Relaxed surfaces of Cs3SiTe3 (C2/m)

Miller indices refer to the conventional cell with roughly a = 10.3 Å, b = 14.8 Å, c = 9.4 Å, beta = 116.5°. A slab's termination, or an adsorbate's site, needn't be the most stable one. Unless it was free, the lattice is the bulk crystal's, which may come from another functional.

A (110) slab (24 Cs, 8 Si and 24 Te atoms), relaxed in r2SCAN:
56
Lattice="9.443 0 0 4.5813 17.5679 0 0 0 32.1382" pbc="T T F"
Cs 4.913 15.69 8.276
Te 9.764 1.617 9.416
Te 12.191 10.625 9.549
Cs 7.247 4.768 9.576
Cs 9.487 13.237 9.745
Te 9.478 7.597 10.32
Cs 3.997 1.055 10.477
Cs 6.306 9.748 10.498
Te 11.583 16.262 10.507
Si 10.987 9.33 11.343
Si 8.578 0.518 11.356
Te 4.532 6.602 11.61
Te 6.711 15.386 11.594
Cs 1.294 4.473 11.951
Cs 12.797 13.141 12.389
Te 7.135 2.277 12.458
Te 9.468 10.955 12.627
Si 3.104 8.266 12.894
Si 5.315 17.092 12.899
Cs 7.707 7.625 13.836
Te 2.238 1.314 13.869
Te 4.597 10.016 13.993
Cs 9.93 16.537 13.973
Cs 4.717 4.293 14.706
Cs 7.019 12.962 14.71
Te 1.93 7.033 14.795
Te 4.208 15.939 14.871
Cs 8.335 2.104 15.99
Cs 10.55 10.563 16.148
Te 7.513 5.634 17.343
Te 9.817 14.296 17.267
Cs 4.726 8.374 17.432
Cs 7.005 17.273 17.428
Te 4.846 2.651 18.145
Cs 4.095 13.698 18.165
Cs 1.736 5.042 18.302
Te 7.205 11.353 18.269
Si 6.339 4.401 19.244
Si 8.709 13.143 19.239
Te 9.418 1.712 19.511
Te 11.751 10.39 19.681
Cs 10.67 17.094 19.749
Cs 8.149 8.194 20.188
Te 4.911 6.065 20.528
Te 7.313 14.849 20.545
Si 7.899 3.337 20.795
Si 10.308 12.149 20.782
Cs 3.137 2.919 21.64
Te 11.884 13.973 21.631
Cs 5.446 11.612 21.662
Te 9.408 5.07 21.819
Cs 4.537 16.998 22.393
Te 6.695 2.042 22.589
Cs 2.196 7.899 22.562
Te 9.122 11.05 22.722
Cs 9.111 14.545 23.862

A (110) slab (12 Cs, 4 Si and 12 Te atoms), relaxed in r2SCAN with the first 11 atoms held:
28
Lattice="9.0777 0 0 -2.3828 9.1374 0 0 0 30.9025" pbc="T T F"
Cs -0.315 5.49 12.631
Te 7.237 1.864 12.683
Cs 3.815 3.507 13.511
Te 1.724 0.052 13.598
Cs 5.105 7.539 14.833
Te 1.791 5.889 16.069
Cs -0.299 2.434 16.156
Cs 3.831 0.451 17.036
Te 5.357 4.077 16.984
Si 3.239 5.05 17.982
Te 5.057 8.687 18.388
Cs 2.797 5.866 8.33
Te 4.974 9.057 8.27
Cs 7.146 3.619 9.11
Te -0.571 7.17 9.247
Si 6.391 8.201 10.119
Te 1.543 2.723 10.492
Cs 4.47 0.139 10.758
Te 5.097 6.357 11.363
Si 0.27 0.877 11.642
Cs -0.988 6.009 18.586
Te 1.958 3.289 19.378
Si 3.839 6.817 19.558
Cs 5.562 2.313 20.317
Te 1.74 7.883 20.587
Cs 0.718 0.096 21.145
Te 5.344 5.975 21.454
Cs 2.049 5.007 22.695

A (010) slab (12 Cs, 4 Si and 12 Te atoms), relaxed in r2SCAN:
28
Lattice="9.443 0 0 4.5813 9.2789 0 0 0 31.2975" pbc="T T F"
Cs 3.787 7.389 8.213
Cs 7.233 4.61 9.797
Te 6.864 8.558 9.815
Te 7.079 0.855 9.915
Te 4.157 6.086 11.729
Si 5.359 8.346 11.839
Si 8.619 0.922 11.928
Cs 3.946 2.013 11.916
Cs 9.947 7.274 11.946
Te 9.808 3.162 12.067
Te 6.772 8.337 13.944
Te 7.154 0.74 14.003
Cs 6.957 4.538 14.502
Cs 12.779 6.76 15.523
Cs 10.488 2.12 15.775
Cs 9.248 9.178 16.795
Te 9.445 5.38 17.295
Te 4.482 3.697 17.353
Te 12.099 7.801 19.231
Cs 7.656 2.635 19.351
Si 10.909 5.561 19.37
Cs 6.237 6.653 19.382
Si 3.069 3.706 19.459
Te 1.867 1.446 19.569
Te 9.37 5.495 21.383
Te 4.573 3.919 21.482
Cs 9.523 9.25 21.501
Cs 1.496 2.75 23.084

A (001) slab (12 Cs, 4 Si and 12 Te atoms), relaxed in r2SCAN:
28
Lattice="9.0777 0 0 -3.1793 8.5027 0 0 0 33.3144" pbc="T T F"
Cs 2.245 7.396 8.524
Cs 2.047 2.835 9.856
Te 7.591 1.404 9.981
Te -1.295 7.535 9.984
Si 5.65 8.107 11.254
Te 4.16 6.043 11.402
Cs 7.43 4.3 12.271
Cs 1.317 8.459 12.55
Si 0.273 0.391 13.519
Te 1.714 2.498 13.507
Te 7.248 0.967 14.81
Te -1.648 7.104 14.806
Cs 3.844 5.512 15.174
Cs -0.31 3.977 16.618
Cs 3.825 1.09 16.697
Cs 5.57 8.058 18.14
Te 5.345 4.101 18.505
Te 1.984 6.467 18.508
Te 1.801 2.57 19.807
Si 3.242 4.676 19.796
Cs -0.981 5.112 20.765
Cs 5.163 0.768 21.044
Te 5.253 7.527 21.913
Si 3.764 5.463 22.06
Te 5.003 3.664 23.334
Te 1.631 6.036 23.331
Cs 1.468 2.232 23.459
Cs -1.909 6.175 24.79

A (11-1) slab (24 Cs, 8 Si and 24 Te atoms), relaxed in r2SCAN with the first 18 atoms held:
56
Lattice="10.4754 0 0 4.3825 17.1025 0 0 0 30.9716" pbc="T T F"
Cs 5.238 2.183 13.062
Cs 12.667 10.735 13.062
Te 10.071 7.662 13.424
Te 7.025 16.213 13.424
Te 8.691 1 14.262
Te 5.644 9.552 14.262
Cs 3.115 6.68 15.176
Cs 10.544 15.231 15.176
Cs 1.523 2.23 15.486
Cs 8.952 10.781 15.486
Cs 7.361 6.332 15.796
Cs 4.314 14.883 15.796
Te 4.831 3.46 16.709
Te 12.26 12.011 16.709
Te 10.88 5.35 17.548
Te 7.833 13.901 17.548
Cs 8.284 2.277 17.909
Cs 5.238 10.828 17.909
Cs 13.581 14.99 8.508
Cs 11.606 9.988 8.752
Cs 4.316 2.033 8.894
Te 9.098 7.451 9.381
Te 6.34 16.223 9.393
Te 7.783 0.815 10.231
Te 4.677 9.392 10.245
Cs 2.194 6.392 10.805
Cs 9.57 14.862 10.917
Te 9.281 11.114 11.388
Te 1.784 2.65 11.525
Si 8.614 8.631 11.539
Si 1.237 0.184 11.588
Cs 8.902 4.315 11.569
Cs 5.967 12.674 11.755
Si 6.199 8.411 12.04
Si 13.691 16.991 12.073
Te 13.168 14.505 12.243
Te 5.638 5.947 12.306
Te 4.837 7.065 18.665
Te 12.165 15.609 18.729
Si 4.276 4.601 18.932
Si 11.642 13.123 18.899
Cs 4.508 0.337 19.217
Si 1.861 4.38 19.433
Cs 12.049 8.696 19.403
Te 8.692 10.361 19.446
Si 9.238 12.827 19.384
Te 1.194 1.898 19.584
Cs 5.288 15.252 20.055
Cs 8.281 6.62 20.167
Te 5.798 3.619 20.727
Te 13.168 12.197 20.741
Te 11.852 5.56 21.591
Te 8.518 13.891 21.579
Cs 6.159 10.979 22.077
Cs 9.345 3.024 22.22
Cs 11.752 15.124 22.463
